Relaxed structures: P42/mnm CrO2(101) on Pm-3m LaB6(111)

4 cells of CrO2(101) on 3 of LaB6(111), with [1-2-1] along [1-21]; the film is strained by −0.2% and −3.8% in the plane and +2.2% along its normal. The learned potential PET-MAD placed the film on the substrate, for up to three pairs of terminations. DFT then relaxed up to 6 Å on each side of the interface, with the rest of the substrate held and the rest of the film rigid, and the same atoms of each slab alone.

The interface (90 B, 40 Cr, 15 La and 80 O atoms), relaxed in r2SCAN+rVV10:
225
Lattice="0 10.16 0 -8.7988 -5.08 0 0 0 38.4" pbc="T T F"
B -5.863 -0.931 7.535
B -6.671 0.463 7.539
B -5.057 0.465 7.534
B -0.805 0.463 7.539
B -8.796 4.149 7.535
B -2.93 4.149 7.535
B -7.99 5.545 7.534
B -3.738 5.543 7.539
B -2.124 5.545 7.534
La -2.94 -1.696 7.944
La -5.873 3.384 7.944
La -0.007 3.385 7.944
B -6.727 -3.883 8.265
B -5.865 -2.394 8.261
B -7.935 1.196 8.266
B -3.794 1.197 8.265
B -2.069 1.196 8.266
B -8.798 2.686 8.261
B -2.932 2.686 8.261
B -5.002 6.276 8.266
B -0.861 6.277 8.265
B -6.735 -2.884 9.745
B -4.998 -2.885 9.746
B -2.933 0.692 9.748
B -7.931 2.195 9.746
B -3.802 2.196 9.745
B -2.065 2.195 9.746
B -5.866 5.772 9.748
B 0 5.772 9.748
B -0.869 7.276 9.745
La -5.863 -0.006 10.302
La -8.796 5.074 10.302
La -2.93 5.074 10.302
B -7.92 -2.2 10.721
B -3.814 -2.2 10.722
B -2.935 -0.676 10.723
B -6.747 2.88 10.722
B -4.987 2.88 10.721
B -0.881 2.88 10.722
B -5.868 4.404 10.723
B -0.002 4.404 10.723
B -2.054 7.96 10.721
B -7.918 -1.185 12.166
B -3.813 -1.185 12.166
B -2.052 -1.185 12.166
B -5.866 2.37 12.166
B 0 2.37 12.166
B -6.746 3.895 12.166
B -4.985 3.895 12.166
B -0.88 3.895 12.166
B -2.933 7.45 12.166
La -5.866 -3.387 12.645
La -2.933 1.693 12.645
La 0 6.773 12.645
B -8.793 -4.063 13.13
B -6.753 -0.509 13.125
B -4.999 -0.516 13.127
B -5.876 1.014 13.123
B -7.907 4.582 13.13
B -0.866 9.647 13.126
B -3.82 4.571 13.159
B -2.051 4.572 13.158
B -2.928 6.096 13.155
B -4.997 0.506 14.547
B -0.874 0.493 14.548
B -7.909 -4.565 14.575
B -5.885 -1.005 14.567
B -6.76 0.51 14.552
B -8.782 4.066 14.561
B -2.934 4.051 14.601
B -3.822 5.602 14.594
B -2.063 5.583 14.613
La -5.869 3.39 15.043
La -0.022 3.405 15.12
La -2.941 8.457 15.064
B -3.811 1.138 15.514
B -2.06 1.121 15.514
B -7.928 1.199 15.523
B -8.785 2.712 15.527
B -2.935 2.654 15.54
B -6.754 -3.849 15.573
B -5.875 -2.326 15.576
B -4.98 6.322 15.575
B -0.896 6.279 15.588
B -2.043 2.071 16.947
B -5.028 -2.773 17.043
B -2.957 0.549 16.963
B -8.778 0.7 17.006
B -3.778 2.145 16.996
B -7.86 2.215 16.981
B -5.822 5.795 16.981
B -0.828 7.354 16.982
B -6.78 -2.877 17.053
La -5.833 0.139 17.459
La -8.669 5.043 17.459
La -3.031 4.962 17.547
B -6.579 2.934 17.738
B -8.742 -0.734 17.848
B -4.992 2.952 17.777
B -8.063 -2.291 18.031
B -2.925 -0.824 18.014
B -1.024 2.783 18.054
B -5.746 4.507 18.074
B -3.881 -2.234 18.248
B -1.765 8.111 18.203
O -7.953 -1.091 19.04
O -3.781 6.855 19.228
O -1.682 3.218 19.265
O -5.782 5.039 19.429
O -1.386 7.577 19.444
O -8.334 4.4 19.53
O -6.011 0.449 19.617
O -3.541 1.271 19.691
Cr -0.123 2.413 20.317
Cr -6.735 3.635 20.305
Cr -4.399 -0.15 20.399
Cr -7.685 0.485 20.441
Cr -3.44 2.887 20.403
Cr -5.558 6.736 20.354
Cr -1.202 9.324 20.376
Cr -2.245 6.236 20.486
O -7.328 -3.405 20.946
O -1.09 0.945 20.93
O -3.236 4.699 20.889
O -0.707 5.406 20.944
O -5.354 -1.721 20.986
O -7.644 2.153 21.026
O -5.152 2.907 21.034
O -2.912 -0.911 21.076
O -7.437 -0.372 22.008
O -0.589 3.025 22.012
O -7.197 4.292 22.009
O -5.275 5.98 21.989
O -0.85 8.567 22.033
O -4.952 0.461 22.059
O -3.068 2.272 22.076
O -2.832 6.832 22.061
Cr -7.012 5.985 22.746
Cr -5.848 -1.043 22.767
Cr -1.48 1.552 22.761
Cr -4.811 2.176 22.794
Cr -8.081 2.816 22.784
Cr -0.387 4.706 22.778
Cr -3.705 5.316 22.765
Cr -2.567 8.545 22.816
O -8.727 -4.218 23.478
O -6.78 -2.501 23.489
O -4.308 -1.683 23.514
O -2.385 0.067 23.502
O -6.531 2.126 23.502
O -4.604 3.854 23.509
O -2.127 4.662 23.481
O -0.192 6.402 23.485
O -6.365 -0.322 24.462
O -4.432 1.404 24.479
O -1.966 2.226 24.476
O -8.574 3.496 24.474
O -0.03 3.94 24.47
O -6.636 5.208 24.456
O -4.173 6.03 24.461
O -2.224 7.754 24.491
Cr -7.263 -1.804 25.216
Cr -2.863 0.736 25.216
Cr -6.163 1.371 25.216
Cr -1.763 3.911 25.216
Cr -5.063 4.546 25.216
Cr -8.362 5.181 25.216
Cr -0.663 7.086 25.216
Cr -3.963 7.721 25.216
O -8.102 -3.291 25.968
O -5.671 -2.422 25.968
O -3.702 -0.751 25.968
O -1.271 0.118 25.968
O -7.87 1.388 25.968
O -5.902 3.059 25.968
O -3.471 3.928 25.968
O -1.503 5.599 25.968
O -7.762 -1.089 26.948
O -5.794 0.582 26.948
O -3.362 1.451 26.948
O -1.394 3.122 26.948
O -7.993 4.391 26.948
O -5.562 5.26 26.948
O -3.594 6.932 26.948
O -1.163 7.801 26.948
Cr -8.601 -2.577 27.7
Cr -4.202 -0.037 27.7
Cr -7.501 0.598 27.7
Cr -3.102 3.138 27.7
Cr -6.402 3.773 27.7
Cr -2.002 6.313 27.7
Cr -5.302 6.948 27.7
Cr -0.902 9.488 27.7
O -7.009 -3.195 28.452
O -5.041 -1.524 28.452
O -2.61 -0.655 28.452
O -0.642 1.016 28.452
O -7.241 2.286 28.452
O -4.81 3.155 28.452
O -2.841 4.826 28.452
O -0.41 5.695 28.452
O -7.133 -0.191 29.432
O -4.701 0.678 29.432
O -2.733 2.349 29.432
O -0.302 3.218 29.432
O -6.901 4.488 29.432
O -4.933 6.159 29.432
O -2.502 7.028 29.432
O -0.533 8.699 29.432
Cr -5.541 -0.81 30.184
Cr -1.141 1.73 30.184
Cr -4.441 2.365 30.184
Cr -7.74 3 30.184
Cr -0.041 4.905 30.184
Cr -3.341 5.54 30.184
Cr -6.64 6.175 30.184
Cr -2.241 8.715 30.184
O -8.348 -3.968 30.936
O -6.38 -2.297 30.936
O -3.949 -1.428 30.936
O -1.98 0.243 30.936
O -8.58 1.513 30.936
O -6.148 2.382 30.936
O -4.18 4.053 30.936
O -1.749 4.922 30.936

The strained slab of P42/mnm CrO2(101) alone (40 Cr and 80 O atoms), relaxed in r2SCAN+rVV10:
120
Lattice="0 10.16 0 -8.7988 -5.08 0 0 0 25.6" pbc="T T F"
O -8.047 -1.232 7.213
O -6.074 0.425 7.212
O -3.648 1.308 7.213
O -1.675 2.965 7.212
O -8.274 4.235 7.212
O -5.848 5.118 7.213
O -3.874 6.775 7.212
O -1.448 7.658 7.213
Cr -4.54 -0.038 7.978
Cr -7.687 0.333 7.978
Cr -0.14 2.502 7.978
Cr -3.288 2.873 7.978
Cr -6.739 3.772 7.978
Cr -2.34 6.312 7.978
Cr -5.487 6.683 7.978
Cr -1.088 9.223 7.978
O -7.347 -3.392 8.596
O -5.396 -1.693 8.597
O -2.947 -0.852 8.596
O -0.996 0.848 8.597
O -7.595 2.118 8.597
O -5.147 2.958 8.596
O -3.196 4.657 8.597
O -0.748 5.498 8.596
O -7.442 -0.318 9.638
O -4.978 0.495 9.638
O -3.043 2.222 9.638
O -0.579 3.035 9.638
O -7.178 4.305 9.638
O -5.243 6.032 9.638
O -2.778 6.845 9.638
O -0.843 8.572 9.638
Cr -5.855 -1.024 10.347
Cr -1.456 1.516 10.347
Cr -4.797 2.224 10.346
Cr -8.055 2.786 10.347
Cr -0.398 4.764 10.347
Cr -3.655 5.326 10.347
Cr -6.997 6.034 10.346
Cr -2.598 8.574 10.346
O -8.711 -4.203 11.089
O -6.78 -2.469 11.089
O -4.312 -1.663 11.089
O -2.38 0.071 11.089
O -6.511 2.147 11.089
O -4.58 3.881 11.089
O -2.112 4.687 11.089
O -0.181 6.421 11.089
O -6.355 -0.295 12.056
O -4.416 1.427 12.056
O -1.955 2.245 12.056
O -8.554 3.515 12.056
O -0.016 3.966 12.056
O -6.615 5.237 12.056
O -4.155 6.055 12.056
O -2.216 7.777 12.056
Cr -7.25 -1.781 12.8
Cr -2.851 0.759 12.8
Cr -6.15 1.394 12.8
Cr -1.751 3.934 12.8
Cr -5.05 4.569 12.8
Cr -8.35 5.204 12.8
Cr -0.651 7.109 12.8
Cr -3.95 7.744 12.8
O -8.089 -3.269 13.552
O -5.658 -2.4 13.552
O -3.69 -0.728 13.552
O -1.259 0.141 13.552
O -7.858 1.411 13.552
O -5.89 3.082 13.552
O -3.458 3.951 13.552
O -1.49 5.622 13.552
O -7.749 -1.067 14.532
O -5.781 0.604 14.532
O -3.35 1.473 14.532
O -1.382 3.144 14.532
O -7.981 4.414 14.532
O -5.55 5.283 14.532
O -3.582 6.954 14.532
O -1.15 7.823 14.532
Cr -8.589 -2.554 15.284
Cr -4.189 -0.014 15.284
Cr -7.489 0.621 15.284
Cr -3.09 3.161 15.284
Cr -6.389 3.796 15.284
Cr -1.99 6.336 15.284
Cr -5.289 6.971 15.284
Cr -0.89 9.511 15.284
O -6.997 -3.172 16.036
O -5.029 -1.501 16.036
O -2.597 -0.632 16.036
O -0.629 1.039 16.036
O -7.228 2.309 16.036
O -4.797 3.178 16.036
O -2.829 4.849 16.036
O -0.398 5.718 16.036
O -7.12 -0.169 17.016
O -4.689 0.7 17.016
O -2.721 2.371 17.016
O -0.289 3.24 17.016
O -6.888 4.51 17.016
O -4.92 6.181 17.016
O -2.489 7.05 17.016
O -0.521 8.721 17.016
Cr -5.528 -0.787 17.768
Cr -1.129 1.753 17.768
Cr -4.428 2.388 17.768
Cr -7.728 3.023 17.768
Cr -0.029 4.928 17.768
Cr -3.328 5.563 17.768
Cr -6.628 6.198 17.768
Cr -2.228 8.738 17.768
O -8.336 -3.945 18.52
O -6.367 -2.274 18.52
O -3.936 -1.405 18.52
O -1.968 0.266 18.52
O -8.567 1.536 18.52
O -6.136 2.405 18.52
O -4.168 4.076 18.52
O -1.736 4.945 18.52
